Relaxed structures: F-43m BN(110) on I-42d CuBSe2(101)

6 cells of BN(110) on 2 of CuBSe2(101), with [1-10] along [010]; the film is strained by +3.3% and +1.5% in the plane and −0.2% along its normal. The learned potential PET-MAD placed the film on the substrate, for up to three pairs of terminations. DFT then relaxed up to 6 Å on each side of the interface, with the rest of the substrate held and the rest of the film rigid, and the same atoms of each slab alone.

The strained slab of F-43m BN(110) alone (66 B and 66 N atoms), relaxed in r2SCAN+rVV10:
132
Lattice="5.2733 0 0 0 10.9908 0 0 0 25.92" pbc="T T F"
N 0.211 2.693 6.621
N 2.847 2.694 6.62
N 0.21 6.35 6.626
N 2.846 6.358 6.626
N 0.214 10.018 6.624
N 2.851 10.015 6.625
B 1.529 3.347 6.819
B 4.166 3.348 6.818
B 1.526 7.01 6.824
B 4.166 7.009 6.823
B 1.533 10.67 6.823
B 4.169 10.672 6.822
N 1.533 0.811 7.83
N 4.166 0.811 7.831
B 0.212 1.697 7.81
B 2.85 1.701 7.812
N 1.532 4.474 7.83
N 4.164 4.474 7.831
B 0.211 5.356 7.816
B 2.848 5.362 7.814
N 1.529 8.139 7.833
N 4.165 8.138 7.832
B 0.21 9.022 7.813
B 2.847 9.022 7.816
N 0.213 2.615 9.148
N 0.209 9.944 9.149
N 2.849 2.618 9.152
B 1.53 3.532 9.158
B 4.168 3.531 9.158
N 0.212 6.28 9.15
N 2.848 6.284 9.151
B 1.528 7.196 9.159
B 4.168 7.195 9.159
N 2.848 9.946 9.15
B 1.528 10.86 9.158
B 4.165 10.861 9.158
N 1.53 0.792 10.414
N 4.167 0.792 10.414
B 0.212 1.708 10.414
B 2.848 1.708 10.414
N 1.53 4.456 10.414
N 4.167 4.456 10.414
B 0.212 5.372 10.414
B 2.848 5.372 10.414
N 1.53 8.119 10.414
N 4.167 8.119 10.414
B 0.212 9.035 10.414
B 2.848 9.035 10.414
N 0.212 2.624 11.687
N 2.848 2.624 11.687
B 1.53 3.54 11.687
B 4.167 3.54 11.687
N 0.212 6.288 11.687
N 2.848 6.288 11.687
B 1.53 7.204 11.687
B 4.167 7.204 11.687
N 0.212 9.951 11.687
N 2.848 9.951 11.687
B 1.53 10.867 11.687
B 4.167 10.867 11.687
N 1.53 0.792 12.961
N 4.167 0.792 12.961
B 0.212 1.708 12.961
B 2.848 1.708 12.961
N 1.53 4.456 12.961
N 4.167 4.456 12.961
B 0.212 5.372 12.961
B 2.848 5.372 12.961
N 1.53 8.119 12.961
N 4.167 8.119 12.961
B 0.212 9.035 12.961
B 2.848 9.035 12.961
N 0.212 2.624 14.235
N 2.848 2.624 14.235
B 1.53 3.54 14.235
B 4.167 3.54 14.235
N 0.212 6.288 14.235
N 2.848 6.288 14.235
B 1.53 7.204 14.235
B 4.167 7.204 14.235
N 0.212 9.951 14.235
N 2.848 9.951 14.235
B 1.53 10.867 14.235
B 4.167 10.867 14.235
N 1.53 0.792 15.509
N 4.167 0.792 15.509
B 0.212 1.708 15.509
B 2.848 1.708 15.509
N 1.53 4.456 15.509
N 4.167 4.456 15.509
B 0.212 5.372 15.509
B 2.848 5.372 15.509
N 1.53 8.119 15.509
N 4.167 8.119 15.509
B 0.212 9.035 15.509
B 2.848 9.035 15.509
N 0.211 2.623 16.771
N 2.848 2.623 16.771
B 1.531 3.535 16.757
B 4.167 3.535 16.757
N 0.211 6.286 16.771
N 2.848 6.286 16.771
B 1.531 7.198 16.757
B 4.167 7.198 16.757
N 0.211 9.95 16.771
N 2.848 9.95 16.771
B 1.531 10.862 16.757
B 4.167 10.862 16.757
N 1.53 0.819 18.085
N 4.166 0.819 18.085
B 0.212 1.705 18.098
B 2.848 1.705 18.098
N 1.53 4.482 18.085
N 4.166 4.482 18.085
B 0.212 5.369 18.098
B 2.848 5.369 18.098
N 1.53 8.146 18.085
N 4.166 8.146 18.085
B 0.212 9.032 18.098
B 2.848 9.032 18.098
B 1.53 3.345 19.085
B 4.167 3.345 19.085
B 1.53 7.008 19.085
B 4.167 7.008 19.085
B 1.53 10.672 19.085
B 4.167 10.672 19.085
N 0.212 2.7 19.292
N 2.849 2.7 19.292
N 0.212 6.364 19.292
N 2.849 6.364 19.292
N 0.212 10.028 19.292
N 2.849 10.028 19.292
